Relaxed point defects in LuIn3O6 (R-3)

Each is one defect in a periodic cell, named by the atoms that it adds and removes. Nearby atoms may have rearranged, and its site needn't be the most stable one. Unless it was free, the lattice is the bulk crystal's, which may come from another functional.

O in place of one Lu atom (In18Lu5O37, charge -5), loosely relaxed in r2SCAN:
60
Lattice="-8.3142 -4.8002 0 -8.3142 4.8002 0 -2.7714 -1.6001 -9.7471" pbc="T T T"
Lu -11.638 0.113 -9.6
O -13.939 -0.537 -9.51
Lu -5.51 -0.188 -9.451
Lu -16.184 0.062 -9.418
O -11.873 -4.633 -8.518
O -14.99 -3.296 -8.523
O -9.357 -3.208 -8.535
O -11.811 -1.816 -8.491
O -17.387 -1.719 -8.533
O -9.292 0.203 -8.518
O -6.492 -1.727 -8.413
O -12.188 1.726 -8.369
In -13.885 -1.604 -7.691
In -8.394 -1.529 -7.626
In -11.009 3.24 -7.619
O -15.331 0.106 -7.473
In -5.573 -3.138 -7.059
In -11.044 -3.177 -7
In -8.328 1.595 -7.012
O -10.209 -4.928 -6.12
O -12.967 -3.027 -6.101
O -9.989 -1.56 -6.078
O -12.979 -0.157 -6.115
O -4.389 -1.552 -6.046
O -7.513 -0.089 -6.04
O -10.223 1.831 -6.036
O -7.438 -2.775 -5.946
O -15.439 -1.891 -5.91
In -16.439 0.027 -5.523
In -5.537 0.03 -5.233
In -11.082 0.065 -5.19
In -13.783 -1.567 -4.55
In -8.324 -1.556 -4.495
In -2.705 -1.538 -4.452
O -8.997 3.467 -3.881
O -9.158 -3.341 -3.768
O -14.949 0.06 -3.801
O -6.362 -1.334 -3.667
O -9.431 0.022 -3.721
O -3.854 0.078 -3.692
O -11.951 1.479 -3.705
O -11.886 -1.357 -3.646
O -6.241 1.463 -3.62
In -8.224 1.644 -2.967
In -5.587 -3.162 -2.808
In -11.036 -3.094 -2.783
In -8.357 -4.799 -2.236
In -5.486 0.001 -2.074
In -11.091 0.223 -1.891
O -9.846 1.862 -1.752
O -13.16 0.102 -1.363
O -1.874 0.361 -1.351
O -7.225 -3.236 -1.323
O -4.844 -1.782 -1.314
O -7.496 0.224 -1.279
O -7.529 3.086 -1.293
O -10.239 -1.645 -1.233
O -4.415 1.615 -1.233
Lu -8.218 -1.601 -0.362
Lu -13.95 -1.631 -0.339

O in place of one Lu atom (In18Lu5O37, charge +2, atomic moments summing to 0.8 μB), loosely relaxed in r2SCAN:
60
Lattice="-8.3142 -4.8002 0 -8.3142 4.8002 0 -2.7714 -1.6001 -9.7471" pbc="T T T"
Lu -5.581 -0.004 -9.358
Lu -16.508 0.029 -9.343
Lu -11.17 0.113 -9.307
O -11.875 -4.64 -8.594
O -9.416 -3.144 -8.581
O -14.985 -3.187 -8.535
O -11.918 -1.79 -8.537
O -17.41 -1.727 -8.501
O -9.148 0.212 -8.491
O -12.166 1.712 -8.382
O -6.442 -1.636 -8.253
O -14.682 0.143 -8.341
In -13.843 -1.61 -7.634
In -8.424 -1.583 -7.553
In -2.727 -1.54 -7.596
In -11.103 -3.19 -6.999
In -13.844 1.598 -7.013
In -8.313 1.616 -6.953
O -10.274 -4.928 -6.074
O -13.038 -3.046 -6.125
O -15.504 -1.63 -6.063
O -13.004 -0.167 -6.063
O -7.495 -3.007 -5.99
O -9.984 -1.63 -6.04
O -4.407 -1.602 -6.027
O -7.514 -0.169 -6.036
O -10.217 1.804 -6.031
In -16.629 -0.012 -5.266
In -5.538 -0.014 -5.262
In -11.071 0.035 -5.238
In -13.855 -1.599 -4.6
In -8.298 -1.637 -4.467
In -2.784 -1.579 -4.512
O -11.942 -1.392 -3.693
O -14.995 -0.038 -3.698
O -3.926 0.033 -3.667
O -6.383 1.453 -3.717
O -9.442 -0.039 -3.648
O -11.88 1.456 -3.601
O -9.162 3.406 -3.638
O -9.158 -3.413 -3.542
O -6.324 -1.407 -3.542
In -11.155 -3.152 -2.904
In -13.857 1.521 -2.91
In -8.317 1.625 -2.883
In -16.541 -0.004 -2.158
In -5.586 0.147 -2.182
In -11.128 -0.089 -2.143
O -7.073 -3.168 -1.29
O -10.292 -1.918 -1.28
O -7.517 0.275 -1.252
O -2.3 -0.181 -1.226
O -13.003 0.259 -1.24
O -9.833 1.338 -1.245
O -4.419 1.612 -1.245
O -7.57 3.068 -1.218
O -4.241 -1.467 -1.13
O -2.903 -1.354 -0.837
Lu -13.891 -1.56 -0.353
Lu -8.297 -1.58 -0.397

O in place of one Lu atom (In18Lu5O37, charge -2, atomic moments summing to 0.9 μB), loosely relaxed in r2SCAN:
60
Lattice="-8.3142 -4.8002 0 -8.3142 4.8002 0 -2.7714 -1.6001 -9.7471" pbc="T T T"
Lu -5.516 -0.211 -9.4
Lu -11.266 0.117 -9.412
Lu -16.494 0.039 -9.336
O -11.862 -4.63 -8.486
O -14.966 -3.271 -8.491
O -9.428 -3.186 -8.515
O -11.895 -1.787 -8.496
O -17.402 -1.736 -8.471
O -9.196 0.21 -8.49
O -14.664 0.036 -8.355
O -6.474 -1.731 -8.347
O -12.105 1.68 -8.328
In -13.837 -1.686 -7.614
In -8.378 -1.562 -7.62
In -2.715 -1.566 -7.538
In -13.858 1.592 -7.12
In -11.07 -3.201 -6.965
In -8.311 1.595 -6.94
O -13.012 -3.055 -6.075
O -7.478 -3.043 -6.053
O -9.977 -1.598 -6.085
O -10.257 -4.945 -6.033
O -15.493 -1.649 -6.028
O -4.402 -1.62 -6.015
O -13.025 -0.186 -6.048
O -7.519 -0.158 -6.03
O -10.201 1.81 -5.979
In -5.543 -0.032 -5.261
In -16.602 -0.009 -5.219
In -11.091 0.027 -5.228
In -13.83 -1.609 -4.538
In -8.3 -1.608 -4.541
In -2.784 -1.58 -4.411
O -9.098 -3.355 -3.684
O -6.344 -1.42 -3.654
O -9.444 -0.03 -3.705
O -3.915 0.071 -3.676
O -11.945 1.415 -3.658
O -6.393 1.441 -3.696
O -9.122 3.388 -3.659
O -11.906 -1.431 -3.647
O -14.989 -0.049 -3.647
In -13.9 1.554 -2.852
In -11.029 -3.17 -2.767
In -8.332 1.581 -2.8
In -5.549 0.098 -2.183
In -16.618 -0.011 -2.083
In -11.095 0.025 -2.093
O -3.288 -1.652 -1.366
O -7.106 -3.171 -1.256
O -4.712 -1.72 -1.273
O -1.833 0.357 -1.291
O -9.836 1.439 -1.312
O -10.305 -1.724 -1.203
O -13.034 0.215 -1.227
O -7.398 0.171 -1.23
O -4.412 1.577 -1.222
O -7.479 3.041 -1.228
Lu -8.318 -1.583 -0.366
Lu -13.837 -1.612 -0.31

O in place of one Lu atom (In18Lu5O37, charge -4, atomic moments summing to 0.9 μB), loosely relaxed in r2SCAN:
60
Lattice="-8.3142 -4.8002 0 -8.3142 4.8002 0 -2.7714 -1.6001 -9.7471" pbc="T T T"
Lu -5.51 -0.182 -9.454
Lu -16.278 0.097 -9.473
Lu -11.489 0.124 -9.516
O -13.986 -0.356 -9.432
O -11.874 -4.614 -8.513
O -14.98 -3.264 -8.528
O -9.383 -3.195 -8.543
O -11.849 -1.802 -8.496
O -17.385 -1.716 -8.542
O -9.282 0.208 -8.527
O -6.481 -1.708 -8.401
O -12.151 1.732 -8.352
In -13.874 -1.618 -7.663
In -8.388 -1.536 -7.645
In -2.681 -1.537 -7.622
O -15.251 0.121 -7.608
In -5.547 -3.12 -7.074
In -11.053 -3.177 -6.996
In -8.323 1.606 -7.012
O -10.198 -4.923 -6.107
O -12.982 -3.02 -6.095
O -9.987 -1.561 -6.096
O -12.994 -0.153 -6.106
O -7.523 -0.1 -6.056
O -7.453 -2.843 -5.984
O -4.385 -1.543 -6.047
O -10.212 1.84 -6.041
O -15.46 -1.821 -5.931
In -16.468 0.02 -5.447
In -5.549 0.028 -5.24
In -11.08 0.069 -5.23
In -13.793 -1.573 -4.537
In -8.33 -1.564 -4.528
In -2.724 -1.536 -4.471
O -9.138 -3.351 -3.764
O -14.958 0.044 -3.766
O -9.04 3.421 -3.798
O -11.873 -1.377 -3.668
O -6.379 -1.345 -3.692
O -9.439 0.02 -3.724
O -3.865 0.082 -3.707
O -11.938 1.469 -3.718
O -6.279 1.46 -3.634
In -8.254 1.616 -2.899
In -5.582 -3.151 -2.834
In -11.031 -3.126 -2.79
In -8.34 -4.798 -2.202
In -5.485 0.01 -2.094
In -11.111 0.131 -2.027
O -9.87 1.697 -1.569
O -4.832 -1.773 -1.354
O -13.125 0.116 -1.366
O -7.198 -3.233 -1.293
O -7.468 0.218 -1.267
O -1.861 0.358 -1.34
O -7.527 3.065 -1.283
O -10.258 -1.655 -1.232
O -4.409 1.621 -1.242
Lu -8.242 -1.595 -0.376
Lu -13.923 -1.617 -0.347

O in place of one In atom (In17Lu6O37, charge +1, atomic moments summing to 1.7 μB), loosely relaxed in r2SCAN:
60
Lattice="-8.3142 -4.8002 0 -8.3142 4.8002 0 -2.7714 -1.6001 -9.7471" pbc="T T T"
Lu -8.259 -4.708 -9.418
Lu -11.079 -0.094 -9.347
Lu -5.56 0.016 -9.332
O -11.58 -4.898 -8.599
O -9.455 -3.124 -8.564
O -11.953 -1.996 -8.556
O -17.992 -1.493 -8.562
O -15.133 -3.099 -8.533
O -6.381 -1.797 -8.546
O -14.576 0.189 -8.547
O -9.113 0.236 -8.504
O -12.421 1.379 -8.504
O -2.656 -1.288 -8.13
In -13.862 -1.609 -7.633
In -8.289 -1.586 -7.63
In -11.026 -3.188 -6.903
In -5.516 -3.147 -6.872
In -8.36 1.553 -6.861
O -13.042 -3.078 -6.16
O -7.493 -3.032 -6.088
O -15.541 -1.587 -6.147
O -9.943 -1.567 -6.097
O -13.031 -0.211 -6.083
O -7.475 -0.196 -6.075
O -10.214 -4.838 -5.98
O -4.515 -1.583 -5.993
O -10.2 1.675 -5.985
In -8.297 -4.791 -5.174
In -11.084 -0.01 -5.163
In -5.545 0.001 -5.176
In -2.771 -1.598 -4.755
In -13.845 -1.612 -4.561
In -8.305 -1.599 -4.529
O -14.967 -0.033 -3.657
O -6.372 1.462 -3.651
O -9.086 -3.339 -3.593
O -11.916 -1.457 -3.638
O -6.396 -1.418 -3.602
O -9.427 -0.06 -3.581
O -3.875 -0.009 -3.626
O -11.892 1.436 -3.634
O -9.168 3.389 -3.636
In -11.045 -3.225 -2.795
In -13.84 1.592 -2.838
In -8.353 1.613 -2.804
In -16.609 -0.011 -2.105
In -11.102 -0.015 -2.088
In -5.515 -0.001 -2.148
O -7.121 -3.24 -1.253
O -10.304 -1.788 -1.169
O -4.762 -1.763 -1.213
O -13.038 0.178 -1.177
O -7.421 0.234 -1.229
O -1.876 0.25 -1.15
O -9.938 1.518 -1.198
O -4.37 1.533 -1.179
O -7.584 3.026 -1.151
Lu -13.861 -1.685 -0.455
Lu -8.249 -1.578 -0.524
Lu -2.75 -1.579 -0.475

O in place of one In atom (In17Lu6O37, charge -1), loosely relaxed in r2SCAN:
60
Lattice="-8.3142 -4.8002 0 -8.3142 4.8002 0 -2.7714 -1.6001 -9.7471" pbc="T T T"
Lu -8.346 -4.786 -9.309
Lu -5.519 -0.054 -9.347
Lu -11.063 0.051 -9.346
O -9.457 -3.106 -8.589
O -6.46 -1.861 -8.646
O -14.636 0.134 -8.557
O -9.025 0.134 -8.616
O -12.246 1.663 -8.594
O -11.862 -4.625 -8.544
O -14.95 -3.163 -8.543
O -17.464 -1.816 -8.547
O -11.924 -1.769 -8.518
In -8.306 -1.602 -7.652
In -13.84 -1.599 -7.624
In -11.094 3.192 -7.437
In -11.08 -3.177 -6.991
In -5.587 -3.212 -7.039
In -8.264 1.579 -7.002
O -10.179 -4.877 -6.271
O -4.582 -1.579 -6.296
O -10.204 1.612 -6.306
O -7.531 -3.081 -6.123
O -13.013 -3.015 -6.065
O -15.492 -1.597 -6.092
O -9.95 -1.581 -6.111
O -7.447 -0.192 -6.103
O -13.019 -0.135 -6.065
In -11.041 0.067 -5.28
In -8.426 -4.863 -5.214
In -5.453 -0.066 -5.218
In -13.862 -1.582 -4.551
In -8.315 -1.619 -4.59
O -9.156 -3.364 -3.666
O -6.404 -1.441 -3.659
O -11.907 -1.313 -3.672
O -14.968 0.024 -3.66
O -9.468 0 -3.68
O -6.342 1.438 -3.677
O -3.983 -0.003 -3.6
O -11.776 1.772 -3.637
O -11.182 3.052 -3.564
O -9.057 3.343 -3.613
In -11.096 -3.212 -2.815
In -8.297 1.574 -2.802
In -5.618 -3.164 -2.732
In -16.636 -0.021 -2.101
In -11.043 -0.044 -2.079
In -5.56 0.027 -2.087
O -12.988 0.248 -1.287
O -7.491 0.199 -1.26
O -4.382 1.606 -1.266
O -7.199 -3.256 -1.207
O -10.296 -1.801 -1.236
O -4.82 -1.777 -1.229
O -1.932 0.21 -1.249
O -9.923 1.513 -1.225
O -7.496 3.02 -1.233
Lu -11.091 3.178 -0.486
Lu -13.836 -1.573 -0.392
Lu -8.324 -1.602 -0.368

O in place of one In atom (In17Lu6O37, charge -3), loosely relaxed in r2SCAN:
60
Lattice="-8.3142 -4.8002 0 -8.3142 4.8002 0 -2.7714 -1.6001 -9.7471" pbc="T T T"
Lu -5.474 -0.156 -9.427
Lu -8.447 -4.865 -9.329
Lu -11.049 0.078 -9.325
O -11.55 -5.167 -9.152
O -17.268 -1.903 -8.567
O -12.375 1.455 -8.577
O -14.892 -3.278 -8.516
O -6.428 -1.866 -8.55
O -14.76 0.085 -8.491
O -9.048 0.1 -8.522
O -9.489 -3.178 -8.443
O -11.882 -1.719 -8.444
O -12.237 -4.372 -8.088
In -13.855 -1.642 -7.637
In -8.281 -1.624 -7.598
In -13.746 1.616 -6.993
In -8.384 1.632 -6.983
In -11.019 -3.2 -6.806
O -7.428 -3.029 -6.06
O -15.48 -1.635 -6.055
O -7.5 -0.152 -6.068
O -13.009 -2.997 -6.01
O -9.913 -1.59 -6.024
O -13.035 -0.196 -6.043
O -10.188 1.648 -5.971
O -10.158 -4.854 -5.926
O -4.552 -1.67 -5.905
In -16.561 -0.004 -5.175
In -11.083 -0.01 -5.183
In -5.542 -0.003 -5.23
In -11.06 3.19 -4.764
In -13.853 -1.613 -4.516
In -8.279 -1.603 -4.505
O -11.891 -1.468 -3.657
O -3.897 -0.035 -3.688
O -9.121 3.353 -3.65
O -9.088 -3.353 -3.603
O -6.38 -1.406 -3.623
O -9.416 -0.054 -3.601
O -14.948 -0.014 -3.634
O -11.865 1.436 -3.625
O -6.363 1.424 -3.647
In -11.07 -3.276 -2.826
In -5.51 -3.178 -2.797
In -8.315 1.588 -2.775
In -16.623 -0.006 -2.05
In -11.073 -0.044 -2.114
In -5.534 -0.023 -2.105
O -2.005 0.042 -1.351
O -7.155 -3.179 -1.319
O -12.993 0.184 -1.254
O -4.37 1.526 -1.258
O -10.291 -1.812 -1.234
O -4.798 -1.79 -1.208
O -7.454 0.18 -1.223
O -9.915 1.486 -1.219
O -7.466 3.02 -1.24
Lu -11.117 3.061 -0.367
Lu -13.773 -1.619 -0.343
Lu -8.35 -1.572 -0.284

O in place of one In atom (In17Lu6O37, charge -5), loosely relaxed in r2SCAN:
60
Lattice="-8.3142 -4.8002 0 -8.3142 4.8002 0 -2.7714 -1.6001 -9.7471" pbc="T T T"
Lu -16.694 -0.041 -9.471
Lu -11.046 0.102 -9.319
Lu -5.336 -0.156 -9.151
O -11.626 -4.493 -8.826
O -6.581 -1.963 -8.764
O -14.701 0.026 -8.682
O -9.388 -3.133 -8.591
O -17.239 -1.843 -8.606
O -11.872 -1.739 -8.554
O -12.355 1.53 -8.579
O -14.854 -3.233 -8.525
O -9.055 0.166 -8.511
In -13.812 -1.566 -7.667
In -8.304 -1.61 -7.641
In -11.106 -3.411 -7.099
O -4.984 -0.742 -7.118
In -5.319 -2.889 -6.962
In -8.393 1.68 -7.007
O -12.973 -2.952 -6.081
O -7.421 -3.004 -6.119
O -9.99 -1.702 -6.106
O -15.482 -1.594 -6.098
O -13.008 -0.126 -6.118
O -7.618 -0.117 -6.053
O -10.233 1.655 -6.006
O -10.205 -4.916 -5.949
In -5.552 -0.05 -5.269
In -11.056 -0.059 -5.191
In -16.578 0.025 -5.24
O -4.805 -2.176 -5.041
In -11.049 3.153 -4.69
In -13.804 -1.588 -4.587
In -8.328 -1.617 -4.577
O -11.874 -1.48 -3.664
O -14.921 0.026 -3.726
O -3.856 0.01 -3.695
O -6.321 1.474 -3.695
O -9.08 3.351 -3.667
O -9.086 -3.378 -3.64
O -9.377 -0.081 -3.591
O -6.605 -1.259 -3.464
O -11.638 1.35 -3.518
In -5.425 -3.071 -3.078
In -8.268 1.575 -2.792
In -11.031 -3.253 -2.75
In -16.54 0.004 -2.103
In -11.057 -0.04 -2.064
In -5.476 0.025 -2.118
O -7.113 -3.172 -1.393
O -4.712 -1.819 -1.4
O -10.264 -1.794 -1.256
O -13.034 0.147 -1.349
O -1.863 0.126 -1.255
O -7.425 3.056 -1.253
O -7.341 0.343 -1.177
O -9.844 1.512 -1.221
O -4.308 1.527 -1.23
Lu -8.254 -1.529 -0.526
Lu -13.722 -1.627 -0.353
Lu -11.093 3.108 -0.402

O in place of one In atom (In17Lu6O37, charge -2, atomic moments summing to 0.9 μB), loosely relaxed in r2SCAN:
60
Lattice="-8.3142 -4.8002 0 -8.3142 4.8002 0 -2.7714 -1.6001 -9.7471" pbc="T T T"
Lu -5.542 -0.109 -9.444
Lu -16.71 -0.058 -9.308
Lu -11.085 0.029 -9.311
O -11.646 -5.053 -8.962
O -17.268 -1.888 -8.553
O -6.436 -1.862 -8.585
O -12.368 1.463 -8.586
O -14.899 -3.269 -8.523
O -9.51 -3.18 -8.478
O -11.911 -1.903 -8.506
O -14.721 0.089 -8.503
O -9.075 0.11 -8.524
O -12.332 -4.773 -7.774
In -13.864 -1.643 -7.633
In -8.284 -1.619 -7.613
In -13.747 1.617 -7.016
In -8.394 1.645 -6.978
In -11.011 -3.195 -6.833
O -7.417 -3.02 -6.085
O -15.468 -1.625 -6.057
O -13.008 -0.192 -6.074
O -7.496 -0.147 -6.077
O -12.997 -2.99 -6.018
O -9.916 -1.58 -6.047
O -4.539 -1.613 -5.964
O -10.144 -4.832 -5.927
O -10.179 1.66 -5.943
In -16.542 0.01 -5.182
In -11.076 -0.007 -5.167
In -5.564 0.029 -5.21
In -11.046 3.207 -4.775
In -13.837 -1.598 -4.524
In -8.275 -1.596 -4.531
O -11.882 -1.458 -3.653
O -3.888 -0.022 -3.695
O -9.116 3.366 -3.655
O -9.065 -3.339 -3.605
O -6.377 -1.416 -3.619
O -9.404 -0.063 -3.586
O -14.941 -0.009 -3.633
O -6.356 1.441 -3.645
O -11.876 1.451 -3.64
In -11.046 -3.264 -2.839
In -13.82 1.613 -2.783
In -8.32 1.6 -2.793
In -16.628 -0.031 -2.082
In -11.08 -0.045 -2.112
In -5.497 -0.007 -2.133
O -1.983 0.089 -1.321
O -4.368 1.551 -1.262
O -7.182 -3.238 -1.248
O -10.258 -1.816 -1.233
O -4.812 -1.786 -1.211
O -12.999 0.187 -1.248
O -7.416 0.224 -1.238
O -9.912 1.472 -1.217
O -7.512 3.006 -1.215
Lu -8.262 -1.531 -0.45
Lu -13.823 -1.609 -0.353
Lu -11.103 3.08 -0.399

O in place of one In atom (In17Lu6O37, charge -4, atomic moments summing to 0.9 μB), loosely relaxed in r2SCAN:
60
Lattice="-8.3142 -4.8002 0 -8.3142 4.8002 0 -2.7714 -1.6001 -9.7471" pbc="T T T"
Lu -16.671 -0.039 -9.454
Lu -11.043 0.095 -9.327
Lu -5.423 -0.13 -9.249
O -11.741 -4.514 -8.683
O -6.546 -1.943 -8.702
O -9.422 -3.163 -8.568
O -17.238 -1.843 -8.613
O -14.688 0.079 -8.609
O -12.341 1.532 -8.598
O -14.867 -3.223 -8.531
O -11.87 -1.742 -8.522
O -9.043 0.152 -8.528
In -13.82 -1.578 -7.655
In -8.319 -1.623 -7.642
O -4.801 -0.693 -7.215
In -11.082 -3.349 -7.022
In -5.352 -3.011 -7.011
In -8.378 1.671 -7.017
O -12.976 -2.966 -6.055
O -7.43 -3.012 -6.126
O -9.967 -1.673 -6.096
O -15.476 -1.606 -6.086
O -13.004 -0.158 -6.105
O -7.528 -0.142 -6.092
O -10.198 -4.905 -5.952
O -10.207 1.648 -6.012
In -5.514 -0.036 -5.272
O -4.806 -2.135 -5.181
In -16.572 0.02 -5.237
In -11.058 -0.047 -5.197
In -11.035 3.154 -4.719
In -13.816 -1.592 -4.563
In -8.306 -1.611 -4.576
O -11.874 -1.474 -3.661
O -14.917 0.039 -3.71
O -3.857 -0.01 -3.703
O -6.328 1.464 -3.681
O -9.084 3.36 -3.665
O -9.082 -3.37 -3.643
O -9.383 -0.072 -3.613
O -6.562 -1.285 -3.49
O -11.677 1.379 -3.549
In -5.428 -3.067 -3.063
In -11.033 -3.257 -2.775
In -8.283 1.579 -2.799
In -16.546 0.008 -2.105
In -11.053 -0.043 -2.088
In -5.499 0.023 -2.121
O -4.724 -1.805 -1.372
O -7.149 -3.175 -1.326
O -1.876 0.135 -1.259
O -13.019 0.175 -1.343
O -7.435 3.04 -1.263
O -10.268 -1.802 -1.242
O -7.389 0.284 -1.19
O -9.864 1.506 -1.225
O -4.325 1.529 -1.241
Lu -13.743 -1.605 -0.374
Lu -8.275 -1.539 -0.443
Lu -11.083 3.112 -0.42

Lu in place of one O atom (In18Lu7O35, charge +1), loosely relaxed in r2SCAN:
60
Lattice="-8.3142 -4.8002 0 -8.3142 4.8002 0 -2.7714 -1.6001 -9.7471" pbc="T T T"
Lu -5.525 -0.034 -9.514
Lu -8.336 -4.732 -9.388
O -14.752 -2.929 -9.144
Lu -10.937 0.089 -9.075
O -17.602 -1.78 -8.806
O -8.835 0.209 -8.668
O -11.928 -4.589 -8.494
O -6.366 -1.755 -8.509
O -9.434 -3.15 -8.422
O -11.797 -1.745 -8.373
O -14.698 0.206 -8.433
O -12.228 1.658 -8.428
In -13.759 -1.561 -7.742
In -8.283 -1.561 -7.575
In -2.755 -1.555 -7.617
In -7.917 1.853 -7.622
In -11.074 -3.205 -6.873
In -5.557 -3.151 -6.933
O -10.285 -5 -6.054
O -13.118 -2.984 -6.073
O -4.417 -1.592 -6.058
O -13.104 -0.169 -6.091
O -10.318 1.725 -6.058
O -7.466 -2.963 -6.045
O -9.975 -1.562 -6.021
O -7.531 -0.206 -5.93
In -16.464 -0.073 -5.335
In -11.19 -0.018 -5.192
In -5.544 -0.022 -5.239
Lu -8.396 1.662 -5.034
In -8.318 -1.683 -4.458
In -2.841 -1.573 -4.494
In -13.917 -1.516 -4.527
O -9.136 -3.5 -3.75
O -11.954 -1.412 -3.664
O -3.961 0.043 -3.713
O -9.347 0.091 -3.667
O -6.584 1.498 -3.669
O -6.366 -1.386 -3.615
O -11.889 1.421 -3.63
O -9.252 3.113 -3.502
O -14.895 -0.041 -3.356
In -11.065 -3.215 -2.895
In -5.519 -3.137 -2.756
In -8.399 1.546 -2.294
In -8.328 -4.734 -2.099
In -11.104 -0.048 -2.065
In -5.529 -0.005 -2.11
O -10.14 -1.828 -1.431
O -4.388 1.605 -1.401
O -1.962 0.151 -1.291
O -12.991 0.331 -1.255
O -7.207 -3.112 -1.224
O -4.701 -1.718 -1.208
O -7.686 3.089 -1.069
O -7.345 0.253 -1.029
O -9.978 1.362 -0.911
Lu -13.88 -1.529 -0.769
Lu -8.319 -1.543 -0.296
Lu -11.044 3.162 -0.321

Lu in place of one O atom (In18Lu7O35, charge +3), loosely relaxed in r2SCAN:
60
Lattice="-8.3142 -4.8002 0 -8.3142 4.8002 0 -2.7714 -1.6001 -9.7471" pbc="T T T"
Lu -8.318 -4.713 -9.459
Lu -5.543 0.008 -9.43
Lu -10.939 0.11 -9.051
O -14.853 -2.936 -8.847
O -17.61 -1.708 -8.747
O -8.875 0.306 -8.553
O -11.918 -4.553 -8.48
O -6.379 -1.768 -8.507
O -14.707 0.188 -8.454
O -9.419 -3.155 -8.449
O -11.759 -1.731 -8.371
O -12.249 1.645 -8.403
In -13.702 -1.52 -7.75
In -8.296 -1.535 -7.622
In -2.809 -1.537 -7.642
In -8.091 2.012 -7.433
In -11.043 -3.194 -6.885
In -5.593 -3.16 -6.939
O -10.286 -5.013 -6.054
O -13.12 -2.967 -6.092
O -7.515 -3.008 -6.054
O -4.399 -1.628 -6.061
O -13.187 -0.197 -6.054
O -7.455 -0.025 -6.133
O -10.221 1.678 -6.119
O -9.929 -1.533 -6.018
In -16.577 -0.089 -5.339
In -11.24 -0.035 -5.255
In -5.508 -0.028 -5.28
Lu -8.48 1.388 -4.875
In -8.329 -1.769 -4.453
In -13.799 -1.622 -4.459
In -2.834 -1.561 -4.498
O -9.181 -3.538 -3.742
O -11.871 -1.423 -3.673
O -6.373 -1.39 -3.703
O -15.012 -0.055 -3.689
O -3.955 0.057 -3.719
O -11.853 1.402 -3.688
O -6.583 1.511 -3.675
O -9.129 3.131 -3.666
O -9.303 -0.019 -3.536
In -5.528 -3.184 -2.861
In -11.067 -3.221 -2.808
In -8.33 1.607 -2.228
In -8.308 -4.717 -2.116
In -11.096 -0.024 -2.076
In -5.513 -0.036 -2.124
O -13.052 0.247 -1.352
O -7.187 -3.093 -1.332
O -10.222 -1.794 -1.305
O -4.666 -1.77 -1.299
O -1.929 0.177 -1.255
O -4.397 1.586 -1.347
O -7.636 3.163 -1.058
O -7.295 0.28 -0.996
O -9.966 1.413 -0.948
Lu -13.848 -1.574 -0.608
Lu -8.308 -1.535 -0.317
Lu -11.048 3.197 -0.324

Lu in place of one O atom (In18Lu7O35, charge +5), loosely relaxed in r2SCAN:
60
Lattice="-8.3142 -4.8002 0 -8.3142 4.8002 0 -2.7714 -1.6001 -9.7471" pbc="T T T"
Lu -11.054 0.04 -9.453
Lu -16.64 -0.043 -9.34
Lu -5.494 -0.121 -9.22
In -13.677 -1.818 -8.878
O -12.225 1.705 -8.656
O -11.826 -4.647 -8.583
O -9.457 -3.245 -8.578
O -6.469 -1.976 -8.596
O -11.684 -1.782 -8.602
O -9.133 0.046 -8.486
O -15.045 -3.311 -8.362
O -17.432 -1.847 -8.363
O -14.797 -0.285 -8.081
In -8.354 -1.747 -7.611
In -2.764 -1.582 -7.603
In -11.129 -3.167 -7.004
In -5.503 -3.124 -6.999
In -8.469 1.355 -6.905
O -13.116 -2.964 -6.37
O -4.441 -1.499 -6.15
O -12.814 0.035 -6.227
O -7.468 -3.113 -6.052
O -7.449 -0.258 -6.123
O -10.353 -4.919 -6.026
O -9.923 -1.672 -6.033
O -10.258 1.809 -6.014
Lu -14.295 -1.293 -5.917
In -5.517 0.144 -5.269
In -11.058 -0.037 -5.227
In -8.606 -4.539 -5.026
In -2.892 -1.589 -4.53
In -8.26 -1.521 -4.532
O -6.619 1.857 -4.238
O -14.935 -0.073 -3.946
O -11.928 -1.452 -3.671
O -6.344 -1.349 -3.672
O -9.469 0.015 -3.683
O -3.993 0.06 -3.662
O -11.953 1.438 -3.664
O -9.255 3.482 -3.579
O -9.099 -3.202 -3.45
In -5.599 -3.193 -2.89
In -13.886 -1.642 -2.927
In -8.357 1.613 -2.928
In -11.116 -3.202 -2.806
In -11.112 0.029 -2.231
In -5.522 -0.147 -2.056
In -8.377 -4.78 -2.021
O -4.61 1.698 -1.464
O -13.112 -0.031 -1.371
O -7.475 0.247 -1.395
O -7.347 3.038 -1.438
O -7.119 -3.314 -1.267
O -4.731 -1.903 -1.224
O -2.024 0.3 -1.238
O -10.04 1.458 -1.096
O -10.463 -1.568 -0.894
Lu -8.25 -1.624 -0.477
Lu -2.744 -1.552 -0.485
Lu -5.537 3.149 -0.098
